Relaxed structures: HfVBr6

In HfVBr6, one Br atom in 18 was replaced by S or Se. All runs used one cell of 24 atoms, in which the atoms and the lattice relaxed.

HfVBr6 (P-31m), spin-polarized, relaxed in rev-vdW-DF2 (VASP):
{"group": "P-31m", "cell": {"a": 6.587, "c": 6.314}, "sites": [["Br", "6k", 0, 0.3164, 0.2517], ["Hf", "1a", 0, 0, 0], ["V", "1b", 0, 0, 0.5]]}

S substituting for Br in HfVBr6 (P-31m), 1 in 18, spin-polarized, relaxed in r2SCAN+D3(BJ) (VASP):
24
Lattice="6.6055 0 6.3401 -3.2812 5.7091 6.3176 -3.2812 -5.7091 6.3176" pbc="T T T"
V 0.132 0 3.063
Br 1.073 -1.776 4.708
Br -2.005 0 4.692
Br 1.073 1.776 4.708
Br -2.225 -3.905 4.758
Br 4.548 0 4.794
Br -2.225 3.905 4.758
Hf 0.021 0 6.327
Br -1.02 -1.807 7.871
Br 2.096 0 7.882
Br -1.02 1.807 7.871
V 0.016 0 9.472
Br 1.053 -1.792 11.07
Br -2.053 0 11.067
Br 1.053 1.792 11.07
Hf -6.464 0 12.684
Hf 0.014 0 12.666
Br -1.03 -1.795 14.231
Br 2.099 0 14.222
Br -1.03 1.795 14.231
Br 2.235 -3.943 14.281
S -4.666 0 14.314
Br 2.235 3.943 14.281
V 0.022 0 15.831

S substituting for Br in HfVBr6 (P-31m), 1 in 18, spin-polarized, relaxed in rev-vdW-DF2 (VASP):
24
Lattice="6.5546 0 6.2864 -3.2708 5.6896 6.2797 -3.2708 -5.6896 6.2797" pbc="T T T"
V 0.12 0 3.05
Br -2.212 -3.882 4.696
Br 1.073 -1.79 4.669
Br -2.033 0 4.652
Br 4.506 0 4.723
Br 1.073 1.79 4.669
Br -2.212 3.882 4.696
Hf 0.011 0 6.274
Br -1.035 -1.812 7.841
Br -1.035 1.812 7.841
Br 2.09 0 7.854
V 0.003 0 9.406
Br 1.034 -1.8 10.978
Br -2.081 0 10.966
Br 1.034 1.8 10.978
Hf -6.416 0 12.629
Hf -0.016 0 12.579
Br 2.078 0 14.147
Br 2.194 -3.911 14.182
Br -1.068 -1.797 14.156
S -4.619 0 14.245
Br -1.068 1.797 14.156
Br 2.194 3.911 14.182
V -0.008 0 15.717

Se substituting for Br in HfVBr6 (P-31m), 1 in 18, spin-polarized, relaxed in r2SCAN+D3(BJ) (VASP):
24
Lattice="6.6289 0 6.3536 -3.2905 5.7081 6.3287 -3.2905 -5.7081 6.3287" pbc="T T T"
V 0.127 0 3.088
Br 1.058 -1.783 4.739
Br -2.016 0 4.706
Br 1.058 1.783 4.739
Br -2.254 -3.902 4.754
Br 4.561 0 4.794
Br -2.254 3.902 4.754
Hf 0.008 0 6.344
Br -1.033 -1.803 7.896
Br 2.088 0 7.897
Br -1.033 1.803 7.896
V 0.012 0 9.493
Br 1.056 -1.793 11.086
Br -2.053 0 11.095
Br 1.056 1.793 11.086
Hf -6.505 0 12.694
Hf 0.023 0 12.683
Br -1.016 -1.799 14.249
Br 2.104 0 14.245
Br -1.016 1.799 14.249
Br 2.256 -3.943 14.305
Se -4.538 0 14.341
Br 2.256 3.943 14.305
V 0.023 0 15.851

Se substituting for Br in HfVBr6 (P-31m), 1 in 18, spin-polarized, relaxed in rev-vdW-DF2 (VASP):
24
Lattice="6.5868 0 6.3032 -3.2795 5.6858 6.2888 -3.2795 -5.6858 6.2888" pbc="T T T"
V 0.116 0 3.069
Br -2.239 -3.876 4.693
Br 1.057 -1.794 4.695
Br -2.042 0 4.666
Br 4.528 0 4.73
Br 1.057 1.794 4.695
Br -2.239 3.876 4.693
Hf -0.001 0 6.293
Br -1.044 -1.81 7.866
Br 2.087 0 7.865
Br -1.044 1.81 7.866
V 0.004 0 9.425
Br 1.043 -1.8 10.992
Br -2.073 0 10.995
Br 1.043 1.8 10.992
Hf -6.457 0 12.633
Hf 0.004 0 12.598
Br 2.221 -3.91 14.211
Br -1.045 -1.803 14.174
Br 2.095 0 14.168
Br -1.045 1.803 14.174
Br 2.221 3.91 14.211
Se -4.489 0 14.266
V 0.004 0 15.737
